Relaxed structures: P63/mmc CuAlO2(10-10) on Fm-3m NaBr(100)

2 cells of CuAlO2(10-10) on 4 of NaBr(100), with [1-210] along [001]; the film is strained by +4.3% and +3.9% in the plane and −2.0% along its normal. The learned potential PET-MAD placed the film on the substrate, for up to three pairs of terminations. DFT then relaxed up to 6 Å on each side of the interface, with the rest of the substrate held and the rest of the film rigid, and the same atoms of each slab alone.

The interface (32 Al, 28 Br, 32 Cu, 28 Na and 64 O atoms), relaxed in r2SCAN+rVV10:
184
Lattice="4.165 4.165 0 -8.3299 8.3299 0 0 0 51.84" pbc="T T F"
Br -2.081 6.242 6.58
Br 2.084 6.242 6.58
Br -6.246 10.407 6.58
Br -2.081 10.407 6.58
Na -4.162 4.162 6.709
Na 0.003 4.162 6.709
Na -8.327 8.327 6.709
Na -4.162 8.327 6.709
Na -2.074 2.085 9.571
Br 0 4.162 9.608
Na -6.239 6.25 9.571
Na -2.074 6.25 9.571
Br -4.165 8.327 9.608
Br 0 8.327 9.608
Na -6.239 10.415 9.571
Br -4.165 12.492 9.608
Na 0 0 12.541
Br -2.083 2.083 12.541
Br 2.083 2.083 12.541
Na -4.165 4.165 12.541
Na 0 4.165 12.541
Br -6.247 6.247 12.541
Br -2.083 6.247 12.541
Na -4.165 8.33 12.541
Br 0 0 15.486
Na -2.082 2.082 15.486
Na 2.083 2.083 15.486
Br -4.165 4.165 15.486
Br 0 4.165 15.486
Na -6.247 6.247 15.486
Na -2.083 6.247 15.486
Br -4.165 8.33 15.486
Na 0 0 18.431
Br -2.082 2.082 18.431
Br 2.083 2.083 18.431
Na -4.165 4.165 18.431
Na 0 4.165 18.431
Br -6.247 6.247 18.431
Br -2.083 6.247 18.431
Na -4.165 8.33 18.431
Na -2.042 2.042 21.323
Na 2.039 2.126 21.322
Br -0.052 4.217 21.346
Br -8.281 8.281 21.346
Na -2.06 6.225 21.398
Na -6.273 6.273 21.391
Br -4.223 4.223 21.474
Br -4.111 8.276 21.474
Br -2.067 2.066 24.082
Br 2.062 2.103 24.079
Na 0.05 8.279 24.374
Na -4.223 8.386 24.375
Na -0.024 4.189 24.603
Na -8.316 8.315 24.611
Br -2.129 6.292 25.04
Br -2.049 10.377 25.065
O -1.333 3.443 26.945
O 0.717 5.493 26.945
O -7.031 9.075 26.944
O -4.914 11.192 26.945
Cu -0.017 2.094 27.026
Cu 2.067 4.178 27.026
Al -0.937 5.097 27.683
Al 1.23 7.096 27.705
Al -5.428 9.589 27.703
Al -3.259 11.585 27.682
O -2.795 4.858 28.374
O -0.698 6.955 28.373
O -5.568 7.662 28.374
O -3.501 9.729 28.374
Cu -4.182 6.26 28.49
Cu -2.099 8.342 28.49
O -0.358 4.518 29.343
O -3.84 12.166 29.342
Cu 1.009 3.151 29.364
Cu 3.123 5.203 29.365
O 1.751 6.574 29.36
O -5.949 10.111 29.359
Al -2.119 4.2 30.078
Al -0.039 6.279 30.078
Al -6.245 8.32 30.077
Al -4.16 10.406 30.077
O -1.781 5.942 30.869
Cu -3.143 7.304 30.863
O 0.308 8.018 30.865
O -4.507 8.667 30.864
Cu -1.055 9.381 30.864
O -2.418 10.742 30.868
Cu -0.017 2.095 31.686
O -1.403 3.482 31.69
Cu 2.065 4.178 31.686
O 0.677 5.562 31.69
O -6.961 9.039 31.689
O -4.877 11.123 31.689
Al -1.059 5.219 32.488
Al 1.024 7.301 32.488
Al -5.223 9.384 32.486
Al -3.141 11.466 32.486
O -2.803 4.895 33.291
Cu -4.18 6.262 33.295
O -0.721 6.977 33.291
O -5.559 7.627 33.291
Cu -2.098 8.345 33.295
O -3.476 9.71 33.291
Cu -1.057 1.057 34.086
Cu 1.025 3.139 34.086
O -0.353 4.504 34.089
O 1.73 6.587 34.089
O -8.01 8.018 34.087
O -5.927 10.101 34.087
Al -2.1 4.177 34.892
Al -0.018 6.26 34.892
Al -6.265 8.342 34.89
Al -4.182 10.425 34.89
O -3.844 3.853 35.695
Cu -5.221 5.221 35.7
O -1.762 5.936 35.695
Cu -3.139 7.304 35.7
O -4.518 8.668 35.695
O -2.435 10.751 35.695
Cu -0.016 2.098 36.49
O -1.394 3.463 36.494
Cu 2.067 4.18 36.49
O 0.689 5.545 36.494
O -6.968 9.059 36.492
O -4.886 11.142 36.492
Al -1.059 5.219 37.296
Al 1.024 7.301 37.296
Al -5.223 9.384 37.294
Al -3.141 11.466 37.294
O -2.803 4.895 38.099
Cu -4.18 6.262 38.104
O -0.721 6.977 38.099
O -5.559 7.627 38.099
Cu -2.098 8.345 38.104
O -3.476 9.71 38.099
Cu -1.057 1.057 38.894
Cu 1.025 3.139 38.894
O -0.353 4.504 38.898
O 1.73 6.587 38.898
O -8.01 8.018 38.896
O -5.927 10.101 38.896
Al -2.1 4.177 39.701
Al -0.018 6.26 39.701
Al -6.265 8.342 39.699
Al -4.182 10.425 39.699
Cu -5.222 5.221 40.504
O -1.753 5.915 40.499
Cu -3.139 7.303 40.504
O 0.33 7.998 40.499
O -4.528 8.687 40.499
O -2.445 10.77 40.499
Cu -0.016 2.098 41.329
O -1.379 3.456 41.325
Cu 2.067 4.18 41.329
O 0.703 5.538 41.325
O -6.984 9.065 41.324
O -4.902 11.147 41.324
Al -1.039 5.198 42.115
Al 1.043 7.281 42.115
Al -5.245 9.405 42.114
Al -3.163 11.487 42.114
O -2.816 4.894 42.836
Cu -4.182 6.263 42.829
O -0.734 6.976 42.836
O -5.55 7.627 42.836
Cu -2.1 8.345 42.829
O -3.468 9.71 42.836
Cu 1.024 3.138 43.697
Cu 3.106 5.221 43.697
O -0.372 4.532 43.833
O 1.71 6.615 43.833
O -5.91 10.073 43.83
O -3.827 12.155 43.83
Al -2.292 4.368 44.509
Al -0.209 6.451 44.509
Al -6.076 8.151 44.508
Al -3.994 10.233 44.508
Cu -3.142 7.302 45.248
Cu -1.059 9.384 45.248
O -1.811 5.969 45.263
O 0.271 8.051 45.263
O -4.476 8.632 45.262
O -2.393 10.714 45.262

The strained slab of P63/mmc CuAlO2(10-10) alone (32 Al, 32 Cu and 64 O atoms), relaxed in r2SCAN+rVV10:
128
Lattice="4.165 4.165 0 -8.3299 8.3299 0 0 0 32" pbc="T T F"
O -1.351 3.428 6.84
O 0.732 5.511 6.841
O -7.016 9.094 6.84
O -4.933 11.176 6.84
Cu -0.018 2.096 6.875
Cu 2.064 4.178 6.875
Al -0.866 5.026 7.598
Al 1.216 7.108 7.598
Al -5.418 9.578 7.596
Al -3.335 11.661 7.596
O -2.787 4.866 8.271
O -0.705 6.948 8.271
O -5.578 7.657 8.271
O -3.496 9.739 8.27
Cu -4.183 6.261 8.419
Cu -2.1 8.344 8.419
Cu 1.024 3.137 9.266
O -0.344 4.505 9.263
Cu 3.106 5.22 9.266
O 1.738 6.587 9.264
O -5.939 10.099 9.263
O -3.856 12.182 9.263
Al -2.123 4.201 9.982
Al -0.041 6.284 9.982
Al -6.242 8.32 9.981
Al -4.159 10.403 9.98
O -1.781 5.942 10.773
Cu -3.141 7.302 10.774
O 0.302 8.025 10.773
O -4.502 8.662 10.771
Cu -1.059 9.385 10.774
O -2.42 10.744 10.771
Cu -0.018 2.096 11.589
O -1.407 3.483 11.596
Cu 2.065 4.178 11.589
O 0.675 5.566 11.596
O -6.959 9.038 11.595
O -4.876 11.12 11.595
Al -1.06 5.219 12.394
Al 1.023 7.302 12.394
Al -5.224 9.384 12.392
Al -3.142 11.467 12.392
O -2.804 4.895 13.197
Cu -4.181 6.263 13.202
O -0.721 6.978 13.197
O -5.56 7.628 13.197
Cu -2.098 8.346 13.202
O -3.477 9.71 13.197
Cu -1.058 1.057 13.992
Cu 1.025 3.14 13.992
O -0.353 4.505 13.996
O 1.729 6.587 13.996
O -8.01 8.019 13.994
O -5.928 10.101 13.994
Al -2.101 4.178 14.798
Al -0.018 6.261 14.798
Al -6.265 8.343 14.797
Al -4.183 10.426 14.797
O -3.845 3.854 15.601
Cu -5.222 5.222 15.606
O -1.762 5.936 15.601
Cu -3.14 7.304 15.606
O -4.518 8.669 15.601
O -2.436 10.751 15.601
Cu -0.017 2.099 16.396
O -1.395 3.463 16.4
Cu 2.066 4.181 16.396
O 0.688 5.546 16.4
O -6.969 9.06 16.398
O -4.887 11.143 16.398
Al -1.06 5.219 17.203
Al 1.023 7.302 17.203
Al -5.224 9.384 17.201
Al -3.142 11.467 17.201
O -2.804 4.895 18.006
Cu -4.181 6.263 18.011
O -0.721 6.978 18.006
O -5.56 7.628 18.006
Cu -2.098 8.346 18.011
O -3.477 9.71 18.006
Cu -1.058 1.057 18.801
Cu 1.025 3.14 18.801
O -0.353 4.505 18.804
O 1.729 6.587 18.804
O -8.01 8.019 18.802
O -5.928 10.101 18.802
Al -2.101 4.178 19.607
Al -0.018 6.261 19.607
Al -6.265 8.343 19.605
Al -4.183 10.426 19.605
Cu -5.222 5.222 20.41
O -1.753 5.916 20.405
Cu -3.14 7.304 20.41
O 0.329 7.998 20.405
O -4.529 8.688 20.405
O -2.446 10.77 20.405
Cu -0.016 2.098 21.236
O -1.38 3.457 21.232
Cu 2.066 4.181 21.236
O 0.703 5.539 21.232
O -6.985 9.065 21.231
O -4.902 11.148 21.231
Al -1.04 5.199 22.022
Al 1.043 7.281 22.022
Al -5.246 9.406 22.02
Al -3.163 11.488 22.02
O -2.817 4.894 22.742
Cu -4.183 6.263 22.735
O -0.735 6.977 22.742
O -5.551 7.628 22.742
Cu -2.1 8.346 22.735
O -3.468 9.71 22.742
Cu 1.023 3.139 23.603
Cu 3.106 5.221 23.603
O -0.373 4.533 23.739
O 1.71 6.615 23.739
O -5.91 10.074 23.736
O -3.828 12.156 23.736
Al -2.293 4.369 24.416
Al -0.21 6.452 24.416
Al -6.077 8.152 24.415
Al -3.995 10.234 24.415
O -1.812 5.97 25.169
Cu -3.143 7.303 25.154
O 0.27 8.052 25.169
O -4.477 8.632 25.169
Cu -1.06 9.385 25.154
O -2.394 10.715 25.169
